Relaxed crystal structures

LiNb5O8 (P21/c), relaxed in r2SCAN:
{"group": "P2_1/c", "cell": {"a": 8.133, "b": 9.724, "c": 10.068, "beta": 109.6}, "sites": [["Li", "4e", 0.1116, 0.074, 0.4754], ["Nb", "4e", 0.1032, 0.1199, 0.8086], ["Nb", "4e", 0.1218, 0.631, 0.4815], ["Nb", "4e", 0.2914, 0.6207, 0.2923], ["Nb", "4e", 0.294, 0.1091, 0.1043], ["Nb", "4e", 0.4935, 0.1474, 0.8979], ["O", "4e", 0.0919, 0.5004, 0.6445], ["O", "4e", 0.1019, 0.2349, 0.9816], ["O", "4e", 0.1089, 0.5013, 0.1503], ["O", "4e", 0.1042, 0.7499, 0.8144], ["O", "4e", 0.2829, 0.2432, 0.2705], ["O", "4e", 0.2965, 0.7507, 0.1276], ["O", "4e", 0.4897, 0.2267, 0.0786], ["O", "4e", 0.4931, 0.5043, 0.2641]]}

Ba3Nb5O15 (P4/mbm), relaxed in r2SCAN:
{"group": "P4/mbm", "cell": {"a": 12.642, "c": 3.987}, "sites": [["Ba", "2a", 0, 0, 0], ["Ba", "4g", 0.1688, 0.6688, 0], ["Nb", "2c", 0, 0.5, 0.5], ["Nb", "8j", 0.0772, 0.2132, 0.5], ["O", "2d", 0, 0.5, 0], ["O", "4h", 0.2804, 0.7804, 0.5], ["O", "8i", 0.0779, 0.2087, 0], ["O", "8j", 0.0071, 0.6565, 0.5], ["O", "8j", 0.0686, 0.86, 0.5]]}

Li5Nb6O18 (P1), relaxed in r2SCAN:
{"group": "P1", "cell": {"a": 7.54, "b": 8.903, "c": 11.066, "alpha": 105.77, "beta": 95.29, "gamma": 113.27}, "sites": [["Li", "1a", 0, 0, 0], ["Li", "1a", -0.0083, 0.9805, 0.5012], ["Li", "1a", 0.165, 0.3285, 0.8285], ["Li", "1a", 0.3346, 0.6608, 0.6684], ["Li", "1a", 0.3255, 0.6504, 0.1701], ["Li", "1a", 0.4936, 0.9862, 0.5029], ["Li", "1a", 0.5011, 0.9951, 0.0052], ["Li", "1a", 0.6607, 0.3214, 0.3256], ["Li", "1a", 0.8295, 0.6548, 0.6589], ["Li", "1a", 0.8264, 0.6566, 0.1745], ["Nb", "1a", 0.1073, 0.6465, 0.3871], ["Nb", "1a", 0.1172, 0.6694, 0.8808], ["Nb", "1a", 0.2725, 0.9775, 0.2134], ["Nb", "1a", 0.2851, 0.0013, 0.7208], ["Nb", "1a", 0.4215, 0.3141, 0.528], ["Nb", "1a", 0.4375, 0.3218, 0.0513], ["Nb", "1a", 0.6152, 0.6614, 0.8925], ["Nb", "1a", 0.6078, 0.6534, 0.3817], ["Nb", "1a", 0.7789, 0.9886, 0.7149], ["Nb", "1a", 0.7795, -0.0082, 0.226], ["Nb", "1a", 0.9311, 0.3354, 0.0312], ["Nb", "1a", 0.9383, 0.3232, 0.553], ["O", "1a", 0.005, 0.9058, 0.6738], ["O", "1a", -0.0008, 0.9056, 0.179], ["O", "1a", 0.0049, 0.5292, 0.1779], ["O", "1a", 0.0122, 0.5407, 0.6838], ["O", "1a", 0.2506, 0.4137, 0.5589], ["O", "1a", 0.2454, 0.4043, 0.0537], ["O", "1a", 0.2527, 0.7811, 0.5543], ["O", "1a", 0.2642, 0.7878, 0.0569], ["O", "1a", 0.2937, 0.8602, 0.3245], ["O", "1a", 0.2953, 0.1088, 0.0737], ["O", "1a", 0.2996, 0.1166, 0.5773], ["O", "1a", 0.3019, 0.8648, 0.8262], ["O", "1a", 0.3331, 0.2047, 0.8491], ["O", "1a", 0.3404, 0.5788, 0.8463], ["O", "1a", 0.3368, 0.5845, 0.3411], ["O", "1a", 0.3493, 0.2004, 0.3455], ["O", "1a", 0.5741, 0.0544, 0.7081], ["O", "1a", 0.5866, 0.0747, 0.2206], ["O", "1a", 0.5922, 0.4524, 0.2211], ["O", "1a", 0.6005, 0.4795, 0.7142], ["O", "1a", 0.6263, 0.5233, 0.4875], ["O", "1a", 0.6311, 0.5334, 0.9962], ["O", "1a", 0.6349, 0.771, 0.7397], ["O", "1a", 0.6278, 0.7747, 0.2382], ["O", "1a", 0.6594, 0.2348, 0.0099], ["O", "1a", 0.6651, 0.2415, 0.5184], ["O", "1a", 0.683, 0.8809, 0.0169], ["O", "1a", 0.6826, 0.8685, 0.5123], ["O", "1a", 0.9167, 0.7358, 0.38], ["O", "1a", 0.9242, 0.7488, 0.8915], ["O", "1a", 0.9231, 0.1165, 0.3948], ["O", "1a", 0.9237, 0.1208, 0.8855], ["O", "1a", 0.9444, 0.1736, 0.1359], ["O", "1a", 0.9493, 0.4394, 0.4108], ["O", "1a", 0.9632, 0.1934, 0.6586], ["O", "1a", 0.9752, 0.4499, 0.905]]}
